Relaxed structures: I4/mcm V5Si3(100) on Im-3m Mo(100)

2 cells of V5Si3(100) on 9 of Mo(100), with [001] along [001]; the film is strained by +1.1% and +0.7% in the plane and −0.3% along its normal. The learned potential PET-MAD placed the film on the substrate, for up to three pairs of terminations. DFT then relaxed up to 6 Å on each side of the interface, with the rest of the substrate held and the rest of the film rigid, and the same atoms of each slab alone.

The interface (72 Mo, 36 Si and 60 V atoms), relaxed in r2SCAN+rVV10:
168
Lattice="9.4465 0 0 0 9.4465 0 0 0 38.4" pbc="T T F"
Mo 1.584 1.579 6.542
Mo 4.733 1.579 6.542
Mo 7.882 1.579 6.542
Mo 1.584 4.728 6.542
Mo 4.733 4.728 6.542
Mo 7.882 4.728 6.542
Mo 1.584 7.877 6.542
Mo 4.733 7.877 6.542
Mo 7.882 7.877 6.542
Mo 0.003 0 7.894
Mo 3.152 0 7.894
Mo 6.301 0 7.894
Mo 0.003 3.149 7.894
Mo 3.152 3.149 7.894
Mo 6.301 3.149 7.894
Mo 0.003 6.298 7.894
Mo 3.152 6.298 7.894
Mo 6.301 6.298 7.894
Mo 1.577 1.576 9.555
Mo 4.725 1.576 9.555
Mo 7.874 1.576 9.555
Mo 1.577 4.724 9.555
Mo 4.725 4.724 9.555
Mo 7.874 4.724 9.555
Mo 1.577 7.873 9.555
Mo 4.725 7.873 9.555
Mo 7.874 7.873 9.555
Mo 0 0 11.088
Mo 3.149 0 11.088
Mo 6.298 0 11.088
Mo 0 3.149 11.088
Mo 3.149 3.149 11.088
Mo 6.298 3.149 11.088
Mo 0 6.298 11.088
Mo 3.149 6.298 11.088
Mo 6.298 6.298 11.088
Mo 1.574 1.576 12.731
Mo 4.722 1.573 12.698
Mo 7.874 1.577 12.698
Mo 1.575 4.71 12.678
Mo 4.719 4.705 12.658
Mo 7.881 4.712 12.662
Mo 1.573 7.887 12.678
Mo 4.714 7.885 12.662
Mo 7.876 7.891 12.658
Mo 6.298 6.299 14.111
Mo 6.298 0.026 14.231
Mo 6.297 3.126 14.232
Mo 0.012 6.301 14.157
Mo 3.137 6.297 14.157
Mo 0.017 0.027 14.282
Mo 3.136 0.031 14.267
Mo 0.013 3.121 14.267
Mo 3.132 3.124 14.282
Mo 4.75 4.704 15.723
Mo 7.909 4.679 15.737
Mo 4.686 7.92 15.737
Mo 7.845 7.895 15.724
Mo 1.545 4.676 15.793
Mo 1.604 7.924 15.793
Mo 4.732 1.551 15.887
Mo 7.862 1.602 15.887
Mo 1.574 1.577 16.048
Mo 6.298 6.3 17.032
Mo 3.179 6.183 17.133
Mo 9.416 6.419 17.134
Mo 6.271 3.239 17.428
Mo 3.413 3.292 17.425
Mo 9.181 9.308 17.425
Mo 6.322 9.361 17.429
Mo 9.406 3.193 17.508
Mo 3.188 9.408 17.509
V 5.08 5.466 18.827
V 7.511 7.137 18.827
V 4.932 1.154 19.013
V 7.66 2.001 19.013
V 0.553 5.352 19.011
V 2.589 7.251 19.009
V 0.658 0.834 19.305
V 2.487 2.322 19.304
Si 7.503 4.58 19.428
Si 5.086 8.023 19.428
Si 2.869 4.765 19.649
Si 0.275 7.839 19.651
V 5.123 3.657 20.363
V 7.467 8.947 20.363
V 0.353 3.591 20.499
V 2.79 9.012 20.499
Si 6.295 1.579 21.13
V 6.295 6.302 21.125
Si 8.664 1.526 21.235
Si 3.927 1.631 21.235
V 8.609 6.211 21.196
V 3.981 6.392 21.196
V 1.572 6.301 21.25
Si 1.572 1.579 21.406
V 2.773 3.736 21.942
V 7.459 3.664 21.869
V 0.371 8.868 21.943
V 5.131 8.94 21.869
Si 0.39 4.715 22.745
Si 5.131 4.731 22.687
Si 2.754 7.889 22.745
Si 7.459 7.872 22.687
V 7.449 0.878 23.287
V 5.141 2.279 23.287
V 2.801 0.864 23.354
V 0.342 2.292 23.354
V 2.77 5.601 23.765
V 7.465 5.598 23.756
V 0.373 7.003 23.765
V 5.125 7.006 23.756
Si 0.392 0.011 24.306
Si 5.115 0.011 24.306
Si 2.752 3.146 24.304
Si 7.475 3.146 24.304
V 0.39 4.185 25.156
V 5.113 4.185 25.156
V 2.754 8.419 25.156
V 7.477 8.419 25.156
V 1.572 1.579 25.849
V 3.933 1.579 25.848
V 6.295 1.579 25.849
V 8.656 1.579 25.848
Si 1.572 6.301 25.848
Si 3.933 6.301 25.849
Si 6.295 6.301 25.848
Si 8.657 6.301 25.849
V 2.75 4.185 26.54
V 7.474 4.185 26.54
V 0.393 8.418 26.541
V 5.116 8.418 26.541
Si 2.752 0.028 27.361
Si 7.476 0.028 27.361
Si 0.387 3.13 27.362
Si 5.11 3.13 27.362
V 0.393 5.582 27.929
V 5.116 5.582 27.929
V 2.755 7.025 27.927
V 7.478 7.025 27.927
V 0.395 0.899 28.46
V 5.118 0.899 28.46
V 2.753 2.26 28.46
V 7.477 2.26 28.46
Si 2.755 4.736 28.943
Si 7.478 4.736 28.943
Si 0.394 7.869 28.945
Si 5.117 7.869 28.945
V 0.392 3.621 29.714
V 5.116 3.621 29.714
V 2.76 8.981 29.712
V 7.483 8.981 29.712
V 1.579 6.303 30.482
V 3.934 6.303 30.481
V 6.302 6.303 30.482
V 8.658 6.303 30.481
Si 1.578 1.578 30.653
Si 3.939 1.577 30.651
Si 6.301 1.578 30.653
Si 8.662 1.577 30.651
V 2.762 3.807 31.188
V 7.485 3.807 31.188
V 0.395 8.795 31.191
V 5.118 8.795 31.191
Si 0.396 4.63 31.902
Si 5.119 4.63 31.902
Si 2.757 7.978 31.907
Si 7.48 7.978 31.907

The strained slab of I4/mcm V5Si3(100) alone (36 Si and 60 V atoms), relaxed in r2SCAN+rVV10:
96
Lattice="9.4465 0 0 0 9.4465 0 0 0 26.88" pbc="T T F"
V 0.389 5.51 6.918
V 5.112 5.51 6.918
V 2.75 7.095 6.919
V 7.473 7.095 6.919
V 0.389 0.861 7.339
V 5.113 0.861 7.339
V 2.751 2.297 7.339
V 7.474 2.297 7.339
Si 2.751 4.721 7.573
Si 7.474 4.721 7.573
Si 0.389 7.884 7.574
Si 5.112 7.884 7.574
V 0.389 3.666 8.419
V 5.113 3.666 8.419
V 2.751 8.94 8.419
V 7.474 8.941 8.419
V 1.57 6.303 9.192
V 3.932 6.303 9.192
V 6.293 6.303 9.192
V 8.655 6.303 9.192
Si 1.57 1.58 9.288
Si 3.932 1.58 9.287
Si 6.293 1.58 9.288
Si 8.655 1.58 9.288
V 2.751 3.725 9.912
V 7.474 3.725 9.912
V 0.389 8.881 9.912
V 5.112 8.881 9.912
Si 0.39 4.729 10.722
Si 5.113 4.729 10.722
Si 2.751 7.877 10.722
Si 7.474 7.877 10.722
V 2.751 0.868 11.345
V 7.474 0.868 11.345
V 0.389 2.291 11.345
V 5.112 2.291 11.345
V 2.751 5.599 11.781
V 7.474 5.598 11.781
V 0.389 7.007 11.782
V 5.112 7.007 11.782
Si 0.39 0.012 12.323
Si 5.113 0.012 12.323
Si 2.75 3.147 12.322
Si 7.473 3.147 12.322
V 0.388 4.186 13.174
V 5.111 4.186 13.174
V 2.752 8.42 13.174
V 7.475 8.42 13.174
V 1.57 1.58 13.866
V 3.932 1.58 13.866
V 6.293 1.58 13.866
V 8.655 1.58 13.866
Si 1.57 6.302 13.866
Si 3.932 6.302 13.866
Si 6.293 6.302 13.866
Si 8.655 6.302 13.866
V 2.749 4.186 14.558
V 7.472 4.186 14.558
V 0.391 8.419 14.559
V 5.114 8.419 14.559
Si 2.751 0.029 15.379
Si 7.474 0.029 15.379
Si 0.385 3.131 15.38
Si 5.108 3.131 15.38
V 0.391 5.583 15.946
V 5.114 5.583 15.946
V 2.753 7.026 15.945
V 7.476 7.026 15.945
V 0.393 0.9 16.477
V 5.116 0.9 16.477
V 2.752 2.261 16.477
V 7.475 2.261 16.477
Si 2.753 4.737 16.961
Si 7.476 4.737 16.961
Si 0.392 7.87 16.963
Si 5.116 7.87 16.963
V 0.391 3.622 17.732
V 5.114 3.622 17.732
V 2.758 8.982 17.73
V 7.481 8.982 17.73
V 1.577 6.304 18.499
V 3.933 6.304 18.498
V 6.301 6.304 18.499
V 8.656 6.304 18.498
Si 1.576 1.579 18.671
Si 3.937 1.578 18.669
Si 6.299 1.579 18.671
Si 8.66 1.578 18.669
V 2.76 3.808 19.205
V 7.483 3.808 19.205
V 0.393 8.796 19.208
V 5.116 8.796 19.208
Si 0.394 4.631 19.92
Si 5.118 4.631 19.92
Si 2.755 7.979 19.925
Si 7.478 7.979 19.925

The interface (72 Mo, 36 Si and 60 V atoms), relaxed in r2SCAN+rVV10:
168
Lattice="9.4465 0 0 0 9.4465 0 0 0 38.4" pbc="T T F"
Mo 1.584 1.579 6.711
Mo 4.733 1.579 6.711
Mo 7.882 1.579 6.711
Mo 1.584 4.728 6.711
Mo 4.733 4.728 6.711
Mo 7.882 4.728 6.711
Mo 1.584 7.877 6.711
Mo 4.733 7.877 6.711
Mo 7.882 7.877 6.711
Mo 0.003 0 8.063
Mo 3.152 0 8.063
Mo 6.301 0 8.063
Mo 0.003 3.149 8.063
Mo 3.152 3.149 8.063
Mo 6.301 3.149 8.063
Mo 0.003 6.298 8.063
Mo 3.152 6.298 8.063
Mo 6.301 6.298 8.063
Mo 1.577 1.576 9.723
Mo 4.725 1.576 9.723
Mo 7.874 1.576 9.723
Mo 1.577 4.724 9.723
Mo 4.725 4.724 9.723
Mo 7.874 4.724 9.723
Mo 1.577 7.873 9.723
Mo 4.725 7.873 9.723
Mo 7.874 7.873 9.723
Mo 0 0 11.257
Mo 3.149 0 11.257
Mo 6.298 0 11.257
Mo 0 3.149 11.257
Mo 3.149 3.149 11.257
Mo 6.298 3.149 11.257
Mo 0 6.298 11.257
Mo 3.149 6.298 11.257
Mo 6.298 6.298 11.257
Mo 1.578 4.718 12.822
Mo 4.719 4.718 12.822
Mo 7.872 4.73 12.819
Mo 1.586 1.565 12.889
Mo 4.712 1.565 12.89
Mo 7.872 1.57 12.854
Mo 1.579 7.889 12.853
Mo 4.718 7.889 12.853
Mo 7.872 7.894 12.864
Mo 6.307 6.309 14.347
Mo 9.436 6.309 14.348
Mo 0.002 0.007 14.425
Mo 6.294 0.007 14.425
Mo 0.012 3.124 14.356
Mo 6.284 3.124 14.355
Mo 3.148 6.307 14.363
Mo 3.148 0.015 14.477
Mo 3.148 3.142 14.461
Mo 1.546 4.736 15.864
Mo 4.749 4.736 15.863
Mo 7.871 4.734 15.857
Mo 1.514 7.83 15.941
Mo 4.782 7.831 15.941
Mo 7.87 1.61 15.964
Mo 7.871 7.864 16.026
Mo 1.607 1.604 16.114
Mo 4.688 1.604 16.114
Mo 6.314 3.306 17.418
Mo 9.424 3.306 17.419
Mo 0.005 0.124 17.529
Mo 6.29 0.12 17.529
Mo 6.369 6.125 17.454
Mo 9.371 6.125 17.457
Mo 3.149 6.175 17.468
Mo 3.147 8.917 17.615
Mo 3.147 3.678 17.785
Si 3.138 1.531 18.723
Si 7.868 1.695 18.715
Si 1.136 7.793 18.734
Si 5.155 7.792 18.734
V 7.867 7.05 19.338
V 0.837 2.437 19.52
V 5.446 2.437 19.517
V 3.144 6.93 19.748
Si 6.674 4.71 19.806
Si 9.058 4.71 19.806
Si 1.964 4.704 19.945
Si 4.321 4.705 19.948
V 1.954 -0.001 20.292
V 4.331 -0.001 20.29
V 6.681 9.444 20.261
V 9.05 9.444 20.26
V 3.142 2.635 20.892
V 7.865 2.662 20.926
V 0.749 6.756 20.896
V 5.537 6.757 20.898
Si 7.866 7.843 21.727
Si 0.766 1.565 21.783
Si 5.517 1.565 21.782
Si 3.143 7.903 21.849
V 0.761 4.032 22.114
V 5.525 4.032 22.115
V 3.141 5.401 22.15
V 7.865 5.366 22.075
V 7.865 0.711 22.74
V 3.142 0.737 22.759
V 0.761 8.705 22.751
V 5.524 8.705 22.751
Si 3.143 3.179 23.281
Si 7.866 3.173 23.292
Si 0.787 6.25 23.282
Si 5.496 6.25 23.283
V 0.782 2.108 24.142
V 5.505 2.108 24.142
V 3.141 7.321 24.142
V 7.864 7.321 24.142
V 1.961 4.715 24.834
V 4.323 4.715 24.835
V 6.684 4.715 24.834
V 9.046 4.715 24.835
Si 1.961 9.437 24.835
Si 4.323 9.437 24.834
Si 6.684 9.437 24.835
Si 9.046 9.437 24.834
V 3.144 2.107 25.527
V 7.867 2.107 25.527
V 0.778 7.321 25.527
V 5.502 7.321 25.527
Si 0.782 3.148 26.378
Si 5.506 3.148 26.378
Si 3.14 6.282 26.378
Si 7.863 6.282 26.378
V 0.781 0.714 26.92
V 5.504 0.714 26.92
V 3.143 8.721 26.923
V 7.867 8.721 26.923
V 3.145 3.988 27.338
V 7.869 3.988 27.338
V 0.781 5.444 27.338
V 5.504 5.444 27.338
Si 3.141 1.553 27.977
Si 7.864 1.553 27.977
Si 0.783 7.88 27.975
Si 5.506 7.88 27.975
V 0.781 2.567 28.756
V 5.504 2.567 28.756
V 3.146 6.863 28.755
V 7.87 6.863 28.755
Si 1.963 4.716 29.383
Si 4.325 4.714 29.386
Si 6.686 4.716 29.383
Si 9.048 4.714 29.386
V 1.962 9.437 29.55
V 4.324 9.437 29.545
V 6.685 9.437 29.55
V 9.047 9.437 29.545
V 3.139 2.664 30.258
V 7.863 2.664 30.258
V 0.783 6.769 30.257
V 5.507 6.769 30.257
Si 0.778 1.627 31.094
Si 5.502 1.627 31.094
Si 3.145 7.8 31.095
Si 7.869 7.8 31.095
V 0.785 4.057 31.366
V 5.509 4.057 31.366
V 3.139 5.364 31.368
V 7.862 5.364 31.368
V 3.143 0.761 31.747
V 7.866 0.761 31.747
V 0.782 8.665 31.745
V 5.505 8.665 31.745

The strained slab of I4/mcm V5Si3(100) alone (36 Si and 60 V atoms), relaxed in r2SCAN+rVV10:
96
Lattice="9.4465 0 0 0 9.4465 0 0 0 26.88" pbc="T T F"
Si 3.14 1.664 6.95
Si 7.862 1.664 6.949
Si 0.779 7.772 6.949
Si 5.502 7.771 6.949
V 0.777 2.504 7.672
V 5.5 2.505 7.672
V 3.14 6.931 7.672
V 7.864 6.931 7.672
Si 1.959 4.717 8.205
Si 4.32 4.718 8.206
Si 6.682 4.718 8.204
Si 9.043 4.718 8.206
V 1.958 9.442 8.359
V 4.321 9.441 8.358
V 6.681 9.441 8.359
V 9.044 9.441 8.358
V 3.139 2.686 9.125
V 7.863 2.686 9.125
V 0.777 6.749 9.124
V 5.5 6.75 9.125
Si 0.777 1.565 9.903
Si 5.5 1.565 9.903
Si 3.138 7.871 9.902
Si 7.862 7.871 9.902
V 0.778 4.039 10.409
V 5.501 4.039 10.408
V 3.137 5.397 10.408
V 7.861 5.397 10.408
V 3.137 0.715 10.912
V 7.861 0.715 10.912
V 0.776 8.72 10.912
V 5.499 8.721 10.912
Si 3.138 3.162 11.49
Si 7.861 3.162 11.49
Si 0.774 6.274 11.489
Si 5.497 6.274 11.489
V 0.776 2.112 12.321
V 5.499 2.112 12.321
V 3.135 7.324 12.321
V 7.859 7.324 12.321
V 1.956 4.718 13.013
V 4.317 4.718 13.014
V 6.679 4.718 13.013
V 9.04 4.718 13.014
Si 1.956 9.441 13.014
Si 4.317 9.441 13.013
Si 6.679 9.441 13.014
Si 9.04 9.441 13.013
V 3.139 2.111 13.706
V 7.862 2.111 13.706
V 0.773 7.325 13.705
V 5.496 7.325 13.705
Si 0.777 3.151 14.557
Si 5.5 3.151 14.557
Si 3.134 6.285 14.557
Si 7.858 6.285 14.557
V 0.775 0.717 15.099
V 5.498 0.717 15.099
V 3.138 8.724 15.102
V 7.861 8.724 15.102
V 3.14 3.992 15.517
V 7.863 3.992 15.517
V 0.775 5.447 15.517
V 5.499 5.447 15.517
Si 3.135 1.556 16.156
Si 7.859 1.556 16.156
Si 0.778 7.883 16.154
Si 5.501 7.883 16.154
V 0.775 2.571 16.935
V 5.499 2.571 16.935
V 3.141 6.867 16.933
V 7.864 6.867 16.933
Si 1.958 4.72 17.562
Si 4.319 4.718 17.565
Si 6.681 4.72 17.562
Si 9.042 4.718 17.565
V 1.956 9.441 17.728
V 4.318 9.44 17.724
V 6.679 9.441 17.728
V 9.041 9.44 17.724
V 3.134 2.667 18.437
V 7.857 2.667 18.437
V 0.778 6.773 18.436
V 5.501 6.773 18.436
Si 0.773 1.63 19.273
Si 5.496 1.63 19.273
Si 3.14 7.804 19.274
Si 7.863 7.804 19.274
V 0.78 4.061 19.545
V 5.503 4.061 19.545
V 3.134 5.368 19.547
V 7.857 5.368 19.547
V 3.137 0.764 19.926
V 7.86 0.764 19.926
V 0.776 8.669 19.924
V 5.5 8.669 19.924

The interface (72 Mo, 36 Si and 60 V atoms), relaxed in r2SCAN+rVV10:
168
Lattice="9.4465 0 0 0 9.4465 0 0 0 40.32" pbc="T T F"
Mo 1.584 1.579 7.349
Mo 4.733 1.579 7.349
Mo 7.882 1.579 7.349
Mo 1.584 4.728 7.349
Mo 4.733 4.728 7.349
Mo 7.882 4.728 7.349
Mo 1.584 7.877 7.349
Mo 4.733 7.877 7.349
Mo 7.882 7.877 7.349
Mo 0.003 0 8.702
Mo 3.152 0 8.702
Mo 6.301 0 8.702
Mo 0.003 3.149 8.702
Mo 3.152 3.149 8.702
Mo 6.301 3.149 8.702
Mo 0.003 6.298 8.702
Mo 3.152 6.298 8.702
Mo 6.301 6.298 8.702
Mo 1.577 1.576 10.362
Mo 4.725 1.576 10.362
Mo 7.874 1.576 10.362
Mo 1.577 4.724 10.362
Mo 4.725 4.724 10.362
Mo 7.874 4.724 10.362
Mo 1.577 7.873 10.362
Mo 4.725 7.873 10.362
Mo 7.874 7.873 10.362
Mo 0 0 11.895
Mo 3.149 0 11.895
Mo 6.298 0 11.895
Mo 0 3.149 11.895
Mo 3.149 3.149 11.895
Mo 6.298 3.149 11.895
Mo 0 6.298 11.895
Mo 3.149 6.298 11.895
Mo 6.298 6.298 11.895
Mo 4.726 4.732 13.447
Mo 1.581 1.569 13.493
Mo 4.73 1.57 13.492
Mo 7.888 1.572 13.508
Mo 1.574 4.73 13.465
Mo 7.881 4.724 13.465
Mo 1.573 7.883 13.511
Mo 4.728 7.877 13.501
Mo 7.882 7.89 13.507
Mo 0.011 3.146 15.013
Mo 3.147 3.143 14.977
Mo 6.304 3.147 14.975
Mo 3.144 6.309 15.024
Mo 6.299 6.316 15.018
Mo 9.441 6.319 15.011
Mo 0.016 0.006 15.099
Mo 6.311 0.004 15.061
Mo 3.16 9.444 15.061
Mo 1.577 4.743 16.519
Mo 7.86 4.725 16.516
Mo 4.713 4.757 16.477
Mo 4.763 1.549 16.612
Mo 1.599 1.554 16.641
Mo 7.903 1.561 16.673
Mo 1.59 7.893 16.683
Mo 4.746 7.853 16.664
Mo 7.848 7.95 16.7
Mo 3.234 3.206 17.983
Mo 6.273 3.193 17.997
Mo 9.283 6.349 18.037
Mo 9.433 3.132 18.092
Mo 6.354 6.322 18.134
V 3.113 6.403 18.102
Mo 3.337 9.316 18.234
Mo 6.279 0.061 18.356
Mo 0.021 9.441 18.471
V 4.783 4.865 19.289
V 1.335 5.001 19.319
Mo 2.074 1.545 19.573
Si 7.697 1.87 19.562
V 7.735 4.442 19.597
Si 4.876 7.522 19.772
Si 0.419 7.238 20.191
Si 2.916 3.708 20.414
V 5.214 2.746 20.628
V 7.393 7.837 20.638
V 2.653 8.013 20.816
V 0.281 2.739 20.893
Si 6.205 0.536 21.227
Si 3.827 0.678 21.318
Si 8.585 0.522 21.427
V 6.232 5.516 21.384
V 3.867 5.606 21.518
V 8.648 5.435 21.601
Si 1.46 0.585 21.699
V 1.518 5.397 21.738
V 7.385 2.754 22.116
V 4.984 8.028 22.257
V 2.725 2.68 22.448
V 0.271 7.976 22.415
Si 5.081 3.875 22.955
Si 7.33 6.995 23.039
Si 0.273 3.791 23.119
Si 2.684 7.029 23.116
V 7.33 0.004 23.515
V 5.063 1.352 23.475
V 0.203 1.353 23.619
V 2.749 9.442 23.645
V 2.691 4.689 24.107
V 7.357 4.692 24.078
V 0.272 6.119 24.094
V 5.041 6.139 24.092
Si 7.364 2.238 24.607
Si 2.626 2.236 24.725
Si 0.312 8.573 24.706
Si 5.03 8.587 24.65
V 0.292 3.287 25.495
V 5.016 3.287 25.495
V 2.656 7.521 25.495
V 7.379 7.521 25.495
V 1.474 0.681 26.188
V 3.836 0.681 26.187
V 6.198 0.681 26.188
V 8.559 0.681 26.187
Si 1.474 5.403 26.187
Si 3.836 5.403 26.188
Si 6.197 5.403 26.187
Si 8.559 5.403 26.188
V 2.653 3.287 26.879
V 7.376 3.287 26.879
V 0.296 7.52 26.88
V 5.019 7.52 26.88
Si 0.288 2.234 27.719
Si 5.011 2.234 27.719
Si 2.654 8.575 27.719
Si 7.378 8.575 27.719
V 0.297 4.686 28.257
V 5.021 4.686 28.257
V 2.656 6.127 28.254
V 7.38 6.127 28.254
V 0.296 0.003 28.808
V 5.019 0.003 28.808
V 2.656 1.362 28.807
V 7.379 1.362 28.807
Si 2.662 3.843 29.264
Si 7.385 3.843 29.264
Si 0.295 6.967 29.265
Si 5.018 6.967 29.265
V 0.301 2.765 30.102
V 5.024 2.765 30.102
V 2.661 8.041 30.103
V 7.384 8.041 30.103
V 1.479 5.403 30.812
V 3.838 5.406 30.818
V 6.202 5.403 30.812
V 8.561 5.406 30.818
Si 1.478 0.679 31.004
Si 3.838 0.682 31.001
Si 6.201 0.679 31.004
Si 8.562 0.682 31.001
V 2.66 2.902 31.499
V 7.383 2.902 31.499
V 0.297 7.903 31.5
V 5.02 7.903 31.5
Si 0.299 3.72 32.398
Si 5.023 3.72 32.398
Si 2.658 7.09 32.402
Si 7.381 7.09 32.402
V 2.659 4.668 33.041
V 7.382 4.668 33.041
V 0.298 6.141 33.046
V 5.021 6.141 33.046

The strained slab of I4/mcm V5Si3(100) alone (36 Si and 60 V atoms), relaxed in r2SCAN+rVV10:
96
Lattice="9.4465 0 0 0 9.4465 0 0 0 26.88" pbc="T T F"
V 0.315 4.686 6.506
V 5.038 4.686 6.506
V 2.677 6.172 6.505
V 7.4 6.172 6.505
Si 2.676 3.804 7.224
Si 7.399 3.804 7.224
Si 0.315 7.054 7.225
Si 5.038 7.054 7.225
V 0.315 2.951 8.13
V 5.038 2.951 8.13
V 2.677 7.906 8.131
V 7.4 7.906 8.131
Si 1.495 0.705 8.562
Si 3.857 0.705 8.561
Si 6.219 0.705 8.562
Si 8.58 0.705 8.561
V 1.495 5.429 8.831
V 3.857 5.428 8.831
V 6.218 5.429 8.831
V 8.58 5.428 8.831
V 2.676 2.788 9.484
V 7.4 2.788 9.484
V 0.315 8.069 9.485
V 5.038 8.069 9.485
Si 0.315 3.864 10.363
Si 5.038 3.864 10.363
Si 2.676 6.993 10.363
Si 7.399 6.993 10.363
V 2.676 0.029 10.795
V 7.4 0.029 10.795
V 0.314 1.381 10.795
V 5.037 1.381 10.795
V 2.676 4.718 11.368
V 7.399 4.718 11.368
V 0.314 6.139 11.368
V 5.038 6.139 11.368
Si 2.675 2.258 11.884
Si 7.398 2.258 11.884
Si 0.315 8.599 11.884
Si 5.038 8.599 11.884
V 0.313 3.312 12.747
V 5.036 3.312 12.747
V 2.677 7.545 12.747
V 7.4 7.545 12.747
V 1.495 0.706 13.44
V 3.856 0.706 13.439
V 6.218 0.706 13.44
V 8.579 0.706 13.439
Si 1.495 5.428 13.439
Si 3.856 5.428 13.44
Si 6.218 5.428 13.439
Si 8.58 5.428 13.44
V 2.673 3.312 14.131
V 7.397 3.312 14.131
V 0.316 7.545 14.133
V 5.039 7.545 14.133
Si 0.309 2.259 14.971
Si 5.032 2.259 14.971
Si 2.675 8.6 14.971
Si 7.398 8.6 14.971
V 0.318 4.71 15.509
V 5.041 4.71 15.509
V 2.677 6.151 15.507
V 7.4 6.151 15.507
V 0.317 0.027 16.06
V 5.04 0.027 16.06
V 2.676 1.387 16.06
V 7.399 1.387 16.06
Si 2.682 3.868 16.516
Si 7.406 3.868 16.516
Si 0.316 6.992 16.517
Si 5.039 6.992 16.517
V 0.322 2.79 17.355
V 5.045 2.79 17.355
V 2.681 8.066 17.355
V 7.404 8.066 17.355
V 1.499 5.428 18.064
V 3.858 5.431 18.07
V 6.222 5.428 18.064
V 8.582 5.431 18.07
Si 1.499 0.703 18.256
Si 3.859 0.707 18.253
Si 6.222 0.703 18.256
Si 8.582 0.707 18.253
V 2.681 2.927 18.751
V 7.404 2.927 18.751
V 0.318 7.928 18.752
V 5.041 7.928 18.752
Si 0.32 3.744 19.651
Si 5.043 3.744 19.651
Si 2.678 7.114 19.654
Si 7.402 7.114 19.654
V 2.679 4.693 20.293
V 7.403 4.693 20.293
V 0.318 6.166 20.298
V 5.042 6.166 20.298
